Relaxed structures from a DFT study of interstitial H in amorphous In-Ga-Zn oxide (In:Ga:Zn = 2:1:3)

They can include metastable forms and reference structures, such as a clean host or a free molecule. Learned potentials proposed many of the starting structures, and made any amorphous part.

A periodic cell (Ga12HIn24O90Zn36, charge +1), relaxed in r2SCAN:
163
Lattice="12.6289 0 0 0 12.6289 0 0 0 12.6289" pbc="T T T"
O 5.022 10.557 0.004
O 4.586 1.085 0.094
O 8.319 2.714 0.107
O 10.266 4.907 0.462
Zn 4.217 5.479 0.453
Zn 11.772 11.893 0.534
O 5.762 4.287 0.578
O 0.28 6.982 0.576
O 0.575 3.664 0.768
O 7.544 7.217 0.801
O 8.628 10.366 0.8
O 0.603 0.555 0.881
Zn 11.887 8.691 1.06
In 6.623 11.333 1.135
Zn 9.027 1.337 1.183
Zn 8.869 5.896 1.558
In 1.385 5.571 1.722
O 1.893 10.162 1.745
Zn 1.422 2.223 1.765
In 11.392 3.656 1.836
Zn 4.469 1.053 1.984
Zn 1.686 12.066 2.063
O 6.118 2.178 2.237
O 4.825 6.156 2.183
In 5.929 7.898 2.176
O 10.922 11.727 2.301
O 8.114 12.614 2.304
Ga 6.13 4.089 2.41
Ga 9.224 11.09 2.439
O 10.024 2.281 2.667
O 6.686 9.82 2.664
O 5.392 12.101 2.736
O 2.743 1.145 2.757
O 7.842 4.678 2.85
O 2.529 4.173 2.973
O 12.355 5.113 3.037
O 9.62 6.9 2.99
O 11.857 8.798 2.966
Ga 2.427 8.943 3.042
O 2.084 7.094 3.146
O 4.241 9.005 3.078
O 0.051 2.388 3.168
Zn 11.502 6.81 3.198
In 11.522 0.719 3.462
O 0.63 12.076 3.718
In 6.708 0.814 3.838
Ga 4.979 10.577 3.762
Zn 8.972 3.358 3.931
O 5.09 4.114 3.994
In 3.759 5.84 3.97
O 6.736 7.518 4.016
O 9.098 10.24 4.032
Zn 3.745 2.695 4.075
Zn 0.004 10.286 4.147
Ga 7.56 9.161 4.368
In 0.952 3.844 4.453
In 8.291 6.213 4.499
Zn 10.46 8.634 4.566
O 3.478 11.303 4.63
O 1.648 9.247 4.741
In 2.2 0.345 4.803
O 4.901 1.334 5.007
O 7.592 2.455 5.019
O 11.73 6.908 5.189
O 9.612 4.648 5.288
In 1.117 7.278 5.273
O 6.045 9.977 5.281
O 10.919 0.439 5.415
O 2.24 2.362 5.394
O 7.794 12.404 5.41
O 2.083 5.417 5.484
O 8.807 8.098 5.468
Zn 6.116 3.698 5.614
O 11.434 9.977 5.659
Zn 9.929 11.329 5.675
O 4.52 6.553 5.817
O 12.161 3.372 5.928
Zn 11.336 5.178 6.008
O 7.109 5.294 6.007
Zn 5.041 8.404 6.272
Ga 8.087 1.309 6.417
In 2.747 10.505 6.437
Ga 11.357 1.833 6.578
O 1.411 12.079 6.56
In 6.797 11.185 6.946
Zn 8.655 4.543 6.99
In 4.688 1.235 7.094
O 9.615 1.974 7.168
O 5.03 3.406 7.237
In 3.714 5.183 7.2
O 3.346 8.728 7.204
O 8.905 10.575 7.16
Zn 1.6 2.585 7.276
Zn 6.554 6.567 7.29
Zn 8.767 8.536 7.35
O 4.66 11.608 7.338
O 0.829 7.814 7.368
H 1.749 8.188 7.416
Zn 11.871 9.25 7.385
O 6.659 8.507 7.521
O 6.772 0.859 7.693
O 11.625 5.493 7.915
O 12.561 1.673 8.034
O 8.647 6.442 7.989
O 2.966 1.467 8.23
O 2.071 4.33 8.188
O 8.052 3.706 8.542
O 10.473 8.357 8.527
O 5.309 5.832 8.591
In 0.686 12.19 8.564
Ga 10.39 6.53 8.718
O 11.975 10.584 8.793
In 0.806 5.999 8.876
O 2.311 10.752 8.866
Zn 9.022 2.167 9.015
Zn 9.207 10.992 9.004
O 7.101 10.976 9.079
Ga 4.094 11.19 9.068
Zn 2.901 8.749 9.226
In 6.089 3.861 9.251
Zn 6.47 9.13 9.383
Zn 3.116 2.796 9.606
O 9.208 0.299 9.715
Zn 12.451 2.935 9.714
O 2.565 6.89 9.653
Zn 7.973 6.42 9.816
O 4.624 9.537 9.813
In 6.822 0.207 9.943
Zn 4.167 5.972 10.245
O 4.707 12.493 10.166
O 12.405 0.201 10.445
O 6.637 2.184 10.391
O 10.541 2.652 10.353
O 4.302 4.016 10.414
O 9.91 5.85 10.411
O 12.585 7.51 10.355
O 0.088 4.768 10.526
In 11.512 9.344 10.463
O 7.42 8.052 10.644
Ga 10.717 0.814 10.726
O 1.538 2.387 10.712
O 9.595 10.241 10.756
O 7.322 4.946 10.871
In 9.172 4.003 11.377
Zn 1.649 7.192 11.578
Zn 1.248 0.737 11.656
Zn 1.498 4.027 11.699
O 2.553 8.873 11.66
Zn 4.533 8.891 11.727
In 11.52 6.204 11.763
O 4.878 6.969 11.826
Zn 8.927 11.674 11.883
Ga 4.264 12.104 11.907
O 2.441 11.827 11.965
O 7.186 12.515 12.071
Zn 6.575 6.085 12.185
In 8.651 8.664 12.171
O 10.601 8.095 12.299
In 6.283 2.329 12.442
O 12.472 10.201 12.364
O 10.286 0.361 12.47
O 2.444 5.524 12.479
Ga 1.717 10.215 12.498

A periodic cell (Ga12HIn24O90Zn36, charge +1), relaxed in HSE06:
163
Lattice="12.6289 0 0 0 12.6289 0 0 0 12.6289" pbc="T T T"
O 5.025 10.553 0.016
O 4.608 1.075 0.098
O 8.293 2.699 0.087
O 10.262 4.899 0.46
Zn 4.209 5.515 0.471
Zn 11.769 11.902 0.545
O 5.746 4.292 0.601
O 0.258 6.96 0.572
O 0.566 3.656 0.773
O 7.537 7.219 0.805
O 8.631 10.357 0.808
O 0.616 0.545 0.871
Zn 11.889 8.684 1.05
In 6.625 11.323 1.139
Zn 9.019 1.343 1.184
Zn 8.862 5.9 1.568
In 1.373 5.566 1.721
Zn 1.416 2.212 1.774
In 11.397 3.657 1.834
O 1.891 10.16 1.751
Zn 4.481 1.03 1.984
Zn 1.685 12.066 2.073
O 6.118 2.169 2.25
O 4.797 6.205 2.191
In 5.938 7.902 2.206
O 10.903 11.759 2.302
O 8.104 12.612 2.299
Ga 6.138 4.064 2.419
Ga 9.216 11.099 2.442
O 10.028 2.3 2.657
O 6.696 9.815 2.663
O 5.409 12.092 2.748
O 2.754 1.141 2.764
O 7.832 4.682 2.858
O 2.512 4.174 2.964
O 12.352 5.103 3.027
O 9.619 6.886 3.002
O 11.843 8.797 2.96
Ga 2.438 8.936 3.038
O 2.079 7.094 3.132
O 4.246 9.027 3.081
O 0.042 2.38 3.166
Zn 11.502 6.803 3.199
In 11.516 0.724 3.468
O 0.619 12.076 3.72
In 6.71 0.817 3.842
Ga 4.977 10.586 3.779
Zn 8.974 3.374 3.935
O 5.074 4.116 3.978
In 3.737 5.827 3.959
O 6.748 7.533 4.031
O 9.098 10.252 4.034
Zn 3.741 2.681 4.081
Zn 0.017 10.269 4.155
In 0.948 3.837 4.442
Ga 7.565 9.177 4.374
In 8.294 6.226 4.507
Zn 10.464 8.641 4.56
O 3.48 11.324 4.647
O 1.66 9.234 4.732
In 2.175 0.338 4.805
O 4.924 1.348 5.013
O 7.599 2.459 5.016
O 11.752 6.91 5.176
O 9.606 4.667 5.296
In 1.127 7.273 5.262
O 6.053 9.991 5.287
O 10.929 0.445 5.412
O 2.225 2.345 5.379
O 7.779 12.42 5.411
O 2.068 5.41 5.455
O 8.813 8.108 5.465
Zn 6.117 3.708 5.595
O 11.44 9.972 5.667
Zn 9.944 11.322 5.686
O 4.483 6.547 5.803
O 12.149 3.375 5.901
Zn 11.339 5.186 6.006
O 7.104 5.308 5.995
Zn 5.045 8.388 6.274
Ga 8.084 1.319 6.417
In 2.769 10.527 6.448
Ga 11.365 1.841 6.571
O 1.415 12.072 6.565
In 6.799 11.209 6.944
Zn 8.638 4.557 6.992
In 4.713 1.245 7.086
O 9.623 1.958 7.162
O 5.037 3.413 7.223
In 3.731 5.17 7.186
O 3.349 8.75 7.194
O 8.892 10.588 7.163
Zn 1.627 2.582 7.275
Zn 6.573 6.553 7.316
Zn 8.764 8.542 7.343
O 4.671 11.617 7.344
O 0.855 7.807 7.352
H 1.769 8.185 7.393
Zn 11.884 9.231 7.392
O 6.658 8.489 7.525
O 6.777 0.861 7.692
O 11.637 5.521 7.911
O 12.576 1.675 8.015
O 8.649 6.429 8.007
O 3.007 1.486 8.215
O 2.084 4.351 8.165
O 8.024 3.678 8.518
O 10.464 8.354 8.518
O 5.302 5.818 8.584
In 0.675 12.172 8.554
Ga 10.395 6.533 8.721
O 12.007 10.557 8.808
In 0.813 5.995 8.874
O 2.32 10.773 8.861
Zn 9.032 2.168 9.003
Zn 9.181 10.999 9.014
O 7.087 10.988 9.07
Ga 4.102 11.193 9.068
In 6.09 3.859 9.25
Zn 2.907 8.749 9.205
Zn 6.469 9.133 9.381
Zn 3.127 2.785 9.618
O 9.2 0.301 9.72
Zn 12.457 2.916 9.721
O 2.55 6.897 9.66
Zn 7.996 6.425 9.847
O 4.62 9.537 9.812
In 6.815 0.205 9.96
Zn 4.158 5.966 10.236
O 4.712 12.478 10.178
O 12.401 0.232 10.413
O 6.601 2.174 10.392
O 10.529 2.652 10.358
O 4.317 4.012 10.407
O 9.922 5.835 10.408
O 12.564 7.508 10.353
O 0.088 4.77 10.517
In 11.505 9.338 10.466
O 7.437 8.066 10.649
Ga 10.706 0.814 10.723
O 1.548 2.39 10.718
O 9.604 10.235 10.755
O 7.34 4.94 10.883
In 9.177 3.999 11.397
Zn 1.25 0.722 11.642
Zn 1.639 7.192 11.578
Zn 1.477 4.031 11.708
O 2.541 8.869 11.688
Zn 4.513 8.89 11.723
In 11.512 6.204 11.756
O 4.877 6.961 11.814
Zn 8.931 11.66 11.892
Ga 4.275 12.095 11.915
O 2.452 11.821 11.968
O 7.183 12.469 12.061
Zn 6.567 6.081 12.191
In 8.649 8.662 12.185
O 10.589 8.088 12.294
In 6.257 2.362 12.427
O 12.471 10.204 12.364
O 10.284 0.356 12.459
O 2.433 5.524 12.494
Ga 1.715 10.221 12.507

A periodic cell (Ga12HIn24O90Zn36, charge -1), relaxed in r2SCAN:
163
Lattice="12.6289 0 0 0 12.6289 0 0 0 12.6289" pbc="T T T"
O 4.618 0.988 0.098
O 8.358 2.657 0.086
O 2.506 5.394 0.167
Zn 4.354 5.453 0.405
O 10.257 4.929 0.521
Zn 11.813 11.929 0.532
O 5.668 4.093 0.642
O 0.271 6.968 0.665
O 0.516 3.674 0.845
O 7.548 7.263 0.792
O 8.698 10.388 0.756
O 0.67 0.562 0.89
Zn 11.849 8.683 1.096
In 6.657 11.279 1.102
Zn 9.055 1.33 1.212
Zn 8.837 5.928 1.559
Zn 1.391 2.245 1.804
O 1.913 10.2 1.812
In 11.364 3.708 1.914
In 1.376 5.588 1.88
Zn 4.507 1.042 1.99
Zn 1.708 12.088 2.107
O 4.886 6.159 2.202
In 5.943 7.893 2.221
O 6.186 2.098 2.284
O 10.949 11.776 2.29
O 8.143 12.593 2.302
Ga 6.156 4.017 2.417
Ga 9.271 11.084 2.404
O 6.819 9.741 2.578
O 10.003 2.312 2.722
O 5.446 12.074 2.709
O 2.774 1.208 2.767
O 7.83 4.695 2.879
O 9.614 6.862 3.028
O 11.781 8.842 2.989
O 2.503 4.179 3.134
O 12.32 5.138 3.142
Ga 2.438 8.948 3.09
O 2.167 7.112 3.221
O 4.269 9.064 3.165
O 0.058 2.402 3.251
Zn 11.509 6.86 3.345
In 11.473 0.763 3.49
O 0.583 12.133 3.711
Ga 4.919 10.68 3.8
In 6.762 0.794 3.872
Zn 8.976 3.42 4.012
O 5.107 4.073 3.981
In 3.776 5.807 3.983
O 9.16 10.305 4.032
Zn 3.747 2.682 4.093
Zn 12.57 10.336 4.126
O 6.616 7.612 4.199
Ga 7.623 9.248 4.319
In 8.272 6.252 4.537
In 0.908 3.893 4.564
O 3.422 11.455 4.563
Zn 10.537 8.676 4.708
O 1.562 9.354 4.695
In 2.097 0.447 4.79
O 4.957 1.37 5.062
O 7.605 2.475 5.067
O 6.134 10.14 5.172
O 9.661 4.722 5.331
O 11.869 7.013 5.299
O 10.886 0.476 5.44
O 8.831 8.144 5.426
O 2.249 2.414 5.461
O 7.83 12.423 5.455
Zn 6.072 3.7 5.65
O 2.013 5.486 5.577
In 1.278 7.479 5.654
O 11.464 10.057 5.74
Zn 9.921 11.358 5.715
Zn 5.214 8.329 5.792
O 4.601 6.32 5.866
O 12.098 3.399 5.989
O 7.14 5.261 6.01
Zn 11.369 5.285 6.116
In 2.691 10.589 6.338
Ga 8.07 1.326 6.467
O 3.485 8.737 6.527
O 1.355 12.184 6.536
Ga 11.316 1.853 6.622
Zn 8.673 4.588 7.04
In 6.798 11.139 6.97
In 4.678 1.217 7.139
O 9.589 1.968 7.238
In 3.448 5.056 7.17
Zn 6.26 6.506 7.151
O 8.891 10.538 7.16
Zn 1.552 2.417 7.327
O 4.975 3.463 7.298
O 4.663 11.583 7.315
O 6.651 8.467 7.383
Zn 8.735 8.458 7.353
Zn 11.944 9.231 7.465
O 0.905 8.054 7.639
O 6.758 0.837 7.731
O 8.803 6.429 7.928
O 11.734 5.569 8.008
O 12.492 1.623 8.082
O 2.978 1.395 8.299
O 1.875 4.105 8.279
Zn 2.835 8.504 8.387
O 3.02 6.578 8.547
O 8.056 3.711 8.59
O 10.466 8.398 8.6
O 2.272 10.666 8.616
In 0.642 12.163 8.552
Ga 10.447 6.563 8.805
O 11.816 10.68 8.815
O 5.866 5.955 8.927
In 0.918 6.088 9
Zn 9.316 10.95 8.977
Ga 4.041 11.038 9.005
Zn 8.998 2.159 9.088
O 7.08 10.863 9.094
In 6.094 3.842 9.323
Zn 6.388 8.982 9.275
Zn 3.031 2.851 9.599
Zn 7.792 6.257 9.591
O 4.453 9.293 9.576
O 9.234 0.268 9.748
Zn 12.487 3.034 9.712
In 6.793 0.108 9.931
Zn 4.151 6.048 10.082
O 4.691 12.297 10.141
O 4.263 4.08 10.326
O 6.568 2.092 10.378
O 10.561 2.662 10.357
O 0 7.551 10.433
O 12.453 0.165 10.485
O 9.915 5.874 10.46
In 11.527 9.346 10.48
O 0.066 4.786 10.618
H 2.281 6.178 10.591
O 7.401 7.972 10.614
Ga 10.774 0.834 10.716
O 1.529 2.428 10.796
O 9.595 10.227 10.764
O 7.361 4.908 11.013
In 9.211 4.039 11.426
Zn 4.434 8.872 11.556
Zn 1.306 0.741 11.661
O 4.811 6.951 11.745
Zn 1.496 4.084 11.797
In 11.531 6.215 11.802
Zn 1.693 7.109 11.798
Zn 8.969 11.716 11.85
Zn 6.636 6.42 11.91
O 2.55 8.778 11.927
O 2.437 11.761 11.919
Ga 4.265 12.022 11.901
In 8.666 8.683 12.103
O 7.195 12.491 12.06
O 10.601 8.096 12.326
In 6.323 2.262 12.439
O 12.464 10.204 12.41
O 10.329 0.385 12.466
Ga 1.702 10.193 12.57
O 5.072 10.472 12.559

A periodic cell (Ga12HIn24O90Zn36, charge -1), relaxed in HSE06:
163
Lattice="12.6289 0 0 0 12.6289 0 0 0 12.6289" pbc="T T T"
O 4.64 0.98 0.102
O 8.334 2.644 0.071
O 2.502 5.396 0.176
Zn 4.351 5.48 0.427
O 10.254 4.915 0.522
Zn 11.805 11.931 0.539
O 5.649 4.094 0.663
O 0.253 6.943 0.661
O 7.544 7.269 0.792
O 8.695 10.384 0.763
O 0.675 0.546 0.885
O 0.519 3.663 0.855
Zn 11.853 8.673 1.091
In 6.652 11.274 1.106
Zn 9.049 1.338 1.213
Zn 8.827 5.927 1.564
Zn 1.38 2.222 1.811
O 1.92 10.184 1.815
In 11.374 3.708 1.91
In 1.376 5.578 1.878
Zn 4.514 1.027 1.99
Zn 1.708 12.077 2.11
O 4.883 6.189 2.215
In 5.96 7.897 2.243
O 6.176 2.102 2.304
O 10.924 11.809 2.287
O 8.125 12.598 2.295
Ga 6.151 4.01 2.429
Ga 9.256 11.101 2.406
O 6.834 9.738 2.575
O 10.012 2.33 2.711
O 5.455 12.067 2.72
O 2.78 1.198 2.771
O 7.817 4.702 2.882
O 9.613 6.85 3.031
O 11.782 8.834 2.99
O 2.494 4.19 3.146
O 12.327 5.126 3.132
Ga 2.456 8.935 3.092
O 2.179 7.104 3.196
O 4.281 9.076 3.171
O 0.051 2.393 3.252
Zn 11.505 6.843 3.343
In 11.473 0.764 3.492
O 0.578 12.124 3.709
Ga 4.916 10.687 3.815
In 6.752 0.805 3.877
Zn 8.969 3.433 4.008
O 5.089 4.081 3.976
In 3.767 5.809 3.979
O 9.161 10.324 4.033
Zn 3.738 2.68 4.103
Zn 12.599 10.316 4.145
O 6.631 7.629 4.207
Ga 7.63 9.266 4.322
In 8.28 6.267 4.54
In 0.905 3.886 4.557
O 3.42 11.46 4.576
Zn 10.54 8.688 4.686
O 1.587 9.321 4.703
In 2.084 0.434 4.787
O 4.96 1.377 5.067
O 7.6 2.488 5.068
O 6.147 10.159 5.174
O 9.655 4.734 5.331
O 11.862 7.004 5.288
O 10.901 0.475 5.432
O 2.227 2.394 5.444
O 8.84 8.157 5.413
O 7.807 12.451 5.454
Zn 6.067 3.723 5.64
O 1.999 5.49 5.574
In 1.246 7.464 5.651
O 11.476 10.044 5.746
Zn 9.946 11.35 5.728
Zn 5.238 8.344 5.799
O 4.58 6.329 5.859
O 12.091 3.398 5.97
O 7.138 5.283 5.991
Zn 11.365 5.28 6.124
In 2.711 10.603 6.352
Ga 8.062 1.347 6.466
O 1.361 12.173 6.532
Ga 11.325 1.851 6.613
O 3.538 8.789 6.557
Zn 8.656 4.608 7.037
In 6.803 11.178 6.96
In 4.696 1.236 7.132
O 9.6 1.943 7.227
In 3.434 5.067 7.16
Zn 6.246 6.493 7.156
O 8.878 10.557 7.158
Zn 1.569 2.41 7.324
O 4.963 3.488 7.283
Zn 8.741 8.451 7.339
O 4.685 11.607 7.32
O 6.666 8.444 7.385
Zn 11.959 9.221 7.479
O 0.929 8.043 7.626
O 6.759 0.855 7.734
O 8.826 6.418 7.936
O 11.753 5.595 8.008
O 12.505 1.615 8.062
O 3.009 1.41 8.282
O 1.88 4.107 8.267
Zn 2.856 8.491 8.374
In 0.646 12.154 8.542
O 8.026 3.674 8.55
O 3.03 6.565 8.558
O 10.458 8.402 8.589
O 2.292 10.697 8.61
Ga 10.463 6.573 8.814
O 11.881 10.65 8.84
O 5.893 5.943 8.936
In 0.924 6.075 9.015
Zn 9.239 10.944 8.997
Ga 4.058 11.043 8.998
Zn 9.012 2.157 9.071
O 7.071 10.883 9.082
In 6.099 3.838 9.314
Zn 6.393 8.983 9.266
Zn 3.03 2.858 9.592
Zn 7.812 6.254 9.596
O 4.465 9.304 9.58
Zn 12.489 3.009 9.734
O 9.223 0.263 9.751
In 6.778 0.116 9.944
Zn 4.174 6.031 10.079
O 4.694 12.286 10.151
O 4.282 4.071 10.312
O 6.542 2.091 10.385
O 10.541 2.654 10.362
O 12.586 7.541 10.42
O 12.449 0.199 10.456
O 9.919 5.859 10.455
In 11.52 9.342 10.479
O 0.043 4.774 10.624
H 2.22 6.144 10.583
O 7.416 7.982 10.62
Ga 10.759 0.824 10.71
O 1.541 2.43 10.803
O 9.599 10.215 10.767
O 7.377 4.906 11.019
In 9.21 4.034 11.444
Zn 4.416 8.875 11.554
Zn 1.301 0.73 11.652
O 4.809 6.949 11.74
Zn 1.478 4.092 11.802
In 11.517 6.212 11.797
Zn 1.679 7.107 11.807
Zn 6.642 6.439 11.893
O 2.53 8.779 11.912
Zn 8.964 11.705 11.857
O 2.447 11.759 11.938
Ga 4.274 12.017 11.907
O 7.185 12.448 12.047
In 8.668 8.684 12.116
O 10.59 8.087 12.332
In 6.298 2.296 12.429
O 12.466 10.203 12.414
O 10.324 0.377 12.454
Ga 1.702 10.194 12.574
O 5.066 10.469 12.575

A periodic cell (Ga12HIn24O90Zn36, charge -1), relaxed in r2SCAN:
163
Lattice="12.6289 0 0 0 12.6289 0 0 0 12.6289" pbc="T T T"
O 4.792 0.998 0.049
O 2.407 5.727 0.144
O 8.124 2.748 0.167
O 10.247 4.889 0.516
Zn 4.268 5.608 0.48
Zn 11.793 11.969 0.55
O 5.444 4.121 0.711
O 0.61 3.75 0.809
O 0.111 6.984 0.787
O 7.531 7.267 0.766
O 8.76 10.314 0.751
O 0.652 0.595 0.901
Zn 8.884 1.352 1.146
Zn 11.75 8.735 1.104
In 6.676 11.279 1.073
Zn 8.812 5.917 1.537
Zn 1.43 2.288 1.784
O 1.912 10.233 1.812
Zn 4.573 1.085 1.921
In 11.415 3.693 1.878
In 1.343 5.642 1.923
Zn 1.723 12.134 2.111
O 4.748 6.306 2.231
In 5.926 7.936 2.219
O 10.951 11.771 2.308
O 8.141 12.563 2.278
O 6.187 2.098 2.392
Ga 6.147 3.952 2.4
Ga 9.28 11.056 2.386
O 9.994 2.317 2.645
O 6.833 9.752 2.567
O 2.818 1.237 2.728
O 5.45 12.077 2.694
O 7.791 4.708 2.851
O 9.579 6.873 2.994
O 11.723 8.884 2.997
O 2.484 4.236 3.129
Ga 2.425 8.999 3.117
O 0.067 2.418 3.22
O 12.288 5.135 3.16
O 4.252 9.112 3.188
Zn 11.471 6.873 3.312
O 2.112 7.163 3.315
In 11.436 0.799 3.478
O 0.56 12.173 3.697
Ga 4.903 10.722 3.811
In 6.778 0.763 3.88
Zn 8.97 3.421 3.94
O 5.078 4.109 3.962
In 3.757 5.825 4.038
O 9.14 10.312 4.034
Zn 3.764 2.662 4.066
Zn 12.53 10.379 4.124
O 6.579 7.62 4.2
Ga 7.603 9.251 4.312
In 8.226 6.257 4.501
In 0.913 3.905 4.567
O 3.412 11.494 4.583
Zn 10.517 8.686 4.711
O 1.531 9.42 4.706
In 2.057 0.457 4.797
O 7.641 2.466 5.047
O 4.987 1.385 5.061
O 6.127 10.155 5.182
O 9.665 4.747 5.252
O 11.861 7.038 5.273
O 10.843 0.529 5.443
O 2.25 2.416 5.444
O 8.807 8.139 5.412
O 7.883 12.411 5.473
Zn 6.059 3.646 5.593
O 2.014 5.495 5.637
In 1.282 7.504 5.614
Zn 9.88 11.367 5.697
O 11.434 10.077 5.751
O 4.589 6.323 5.938
Zn 5.185 8.348 5.854
O 12.094 3.417 5.984
O 7.128 5.217 5.992
Zn 11.371 5.308 6.062
In 2.686 10.592 6.348
Ga 8.086 1.337 6.463
O 1.305 12.152 6.522
Ga 11.291 1.887 6.648
O 3.415 8.7 6.55
Zn 8.733 4.609 6.949
In 6.808 11.167 6.963
In 4.62 1.169 7.108
O 4.953 3.396 7.247
Zn 6.273 6.444 7.176
O 8.904 10.49 7.194
O 9.557 2.041 7.276
Zn 1.55 2.469 7.33
In 3.467 5.148 7.286
Zn 8.665 8.474 7.34
O 4.633 11.573 7.272
O 6.58 8.381 7.382
Zn 11.939 9.213 7.443
O 0.869 8.012 7.625
O 6.73 0.868 7.687
O 8.731 6.528 7.918
O 11.642 5.523 7.991
O 12.484 1.663 8.092
O 2.895 1.322 8.261
O 1.959 4.1 8.318
Zn 2.769 8.541 8.452
O 8.191 3.962 8.613
O 2.304 10.677 8.632
In 0.692 12.2 8.554
O 10.592 8.342 8.692
Ga 10.362 6.526 8.81
O 2.887 6.627 8.813
O 11.824 10.685 8.812
O 5.664 5.701 8.88
In 0.826 6.085 8.931
Zn 9.714 10.976 8.878
O 6.911 10.818 9.023
Ga 4.109 11.041 8.997
Zn 8.982 2.212 9.142
In 6.184 3.599 9.057
Zn 6.384 8.937 9.273
O 9.393 0.171 9.638
Zn 7.738 6.041 9.555
O 4.452 9.288 9.569
Zn 3.087 2.678 9.681
Zn 12.491 3.032 9.776
In 6.912 0.03 9.924
O 4.74 12.35 10.104
O 7.258 2.039 10.209
Zn 4.148 5.931 10.176
O 10.57 2.661 10.412
O 4.772 3.075 10.445
O 12.496 0.169 10.48
O 9.894 5.813 10.474
O 0.179 7.516 10.526
O 7.402 7.857 10.543
In 11.573 9.28 10.5
O 0.121 4.839 10.599
Ga 10.797 0.812 10.692
H 3.069 4.78 10.689
O 9.618 10.155 10.698
O 1.526 2.452 10.825
O 7.268 4.834 11.075
In 9.147 3.979 11.468
Zn 4.427 8.906 11.538
Zn 1.304 0.772 11.687
Zn 1.642 4.204 11.725
O 4.798 6.983 11.727
In 11.511 6.166 11.819
O 2.523 8.87 11.84
Zn 9.071 11.617 11.828
Zn 6.619 6.427 11.891
Ga 4.32 12.062 11.867
In 6.128 2.587 12.04
Zn 1.551 7.289 11.971
In 8.659 8.649 12.023
O 2.482 11.839 11.962
O 7.288 12.306 11.978
O 10.614 8.082 12.248
O 10.305 0.408 12.449
O 12.464 10.229 12.415
Ga 1.711 10.274 12.572
O 5.056 10.484 12.553

A periodic cell (Ga12HIn24O90Zn36, charge -1), relaxed in HSE06:
163
Lattice="12.6289 0 0 0 12.6289 0 0 0 12.6289" pbc="T T T"
O 4.811 1.006 0.032
O 8.125 2.726 0.128
O 2.406 5.713 0.167
O 10.25 4.883 0.518
Zn 4.271 5.62 0.492
Zn 11.795 11.971 0.557
O 5.45 4.125 0.722
O 0.601 3.739 0.82
O 0.102 6.961 0.787
O 7.532 7.282 0.774
O 8.767 10.311 0.76
O 0.669 0.577 0.89
Zn 11.766 8.728 1.097
In 6.678 11.267 1.079
Zn 8.889 1.362 1.151
Zn 8.803 5.918 1.542
Zn 1.417 2.264 1.785
O 1.916 10.226 1.825
Zn 4.588 1.079 1.903
In 11.418 3.693 1.877
In 1.337 5.63 1.927
Zn 1.727 12.13 2.121
O 4.749 6.328 2.243
In 5.938 7.938 2.24
O 10.938 11.802 2.309
O 8.128 12.567 2.27
O 6.18 2.103 2.414
Ga 6.142 3.951 2.408
Ga 9.276 11.075 2.385
O 10 2.335 2.646
O 6.844 9.746 2.563
O 2.831 1.235 2.725
O 5.46 12.073 2.699
O 7.778 4.716 2.857
O 9.573 6.864 3.001
O 11.724 8.878 2.994
O 2.47 4.245 3.141
Ga 2.441 8.991 3.124
O 0.059 2.408 3.215
O 12.288 5.122 3.155
O 4.261 9.124 3.197
Zn 11.464 6.859 3.305
O 2.115 7.159 3.303
In 11.436 0.802 3.487
O 0.559 12.172 3.702
Ga 4.901 10.733 3.822
In 6.769 0.769 3.885
Zn 8.963 3.437 3.946
O 5.06 4.113 3.957
In 3.742 5.821 4.025
O 9.143 10.326 4.028
Zn 3.76 2.653 4.068
Zn 12.55 10.364 4.137
O 6.583 7.64 4.213
Ga 7.607 9.273 4.311
In 8.226 6.273 4.504
In 0.903 3.889 4.561
O 3.408 11.5 4.591
Zn 10.519 8.694 4.697
O 1.548 9.397 4.715
In 2.052 0.448 4.797
O 4.987 1.384 5.064
O 7.637 2.475 5.05
O 6.142 10.181 5.181
O 9.647 4.766 5.262
O 11.848 7.034 5.261
O 10.85 0.527 5.438
O 2.231 2.4 5.431
O 8.807 8.152 5.397
O 7.873 12.428 5.463
Zn 6.058 3.668 5.583
O 1.978 5.496 5.624
In 1.246 7.492 5.598
Zn 9.89 11.358 5.7
Zn 5.207 8.362 5.842
O 11.442 10.066 5.754
O 4.548 6.316 5.928
O 12.068 3.412 5.955
O 7.115 5.248 5.978
Zn 11.363 5.304 6.066
In 2.702 10.605 6.358
Ga 8.088 1.346 6.455
O 1.325 12.156 6.53
Ga 11.291 1.884 6.646
O 3.463 8.747 6.561
Zn 8.704 4.648 6.958
In 6.813 11.201 6.96
In 4.647 1.179 7.101
O 4.955 3.424 7.241
In 3.419 5.135 7.247
Zn 6.219 6.429 7.176
O 8.896 10.494 7.192
O 9.564 2.002 7.284
Zn 1.574 2.433 7.336
Zn 8.639 8.464 7.321
O 4.643 11.588 7.278
O 6.578 8.358 7.385
Zn 11.945 9.2 7.454
O 0.89 8.007 7.604
O 6.734 0.87 7.671
O 8.75 6.526 7.934
O 11.663 5.549 7.988
O 12.497 1.646 8.069
O 2.959 1.355 8.26
O 1.946 4.093 8.299
Zn 2.801 8.519 8.422
In 0.664 12.174 8.543
O 8.172 3.933 8.599
O 2.301 10.701 8.629
O 10.611 8.336 8.71
Ga 10.377 6.527 8.819
O 2.893 6.602 8.782
O 11.825 10.67 8.826
O 5.709 5.711 8.909
In 0.836 6.077 8.94
Zn 9.7 10.959 8.89
In 6.177 3.605 9.044
O 6.915 10.829 9.005
Ga 4.101 11.047 8.992
Zn 8.957 2.191 9.143
Zn 6.381 8.949 9.266
Zn 7.736 6.05 9.562
O 4.447 9.297 9.572
O 9.383 0.157 9.658
Zn 3.096 2.712 9.684
Zn 12.495 3.017 9.788
In 6.895 0.014 9.941
O 4.742 12.331 10.114
O 7.208 2.02 10.191
Zn 4.159 5.912 10.164
O 10.557 2.652 10.41
O 12.492 0.187 10.453
O 4.774 3.167 10.458
O 9.917 5.801 10.473
O 0.185 7.51 10.529
In 11.57 9.264 10.505
O 0.111 4.839 10.598
O 7.41 7.883 10.559
Ga 10.79 0.808 10.69
H 3.003 4.809 10.662
O 9.63 10.142 10.711
O 1.534 2.446 10.825
O 7.305 4.851 11.096
In 9.161 3.982 11.475
Zn 4.414 8.901 11.539
Zn 1.308 0.751 11.668
Zn 1.621 4.2 11.734
O 4.798 6.97 11.721
In 11.512 6.164 11.818
Zn 9.069 11.611 11.829
Zn 6.629 6.452 11.887
O 2.522 8.858 11.877
Ga 4.334 12.057 11.876
In 6.124 2.62 12.024
Zn 1.552 7.275 11.983
In 8.669 8.653 12.035
O 2.497 11.828 11.973
O 7.275 12.256 11.97
O 10.614 8.074 12.245
O 10.31 0.396 12.441
O 12.475 10.225 12.417
Ga 1.718 10.272 12.586
O 5.058 10.481 12.566
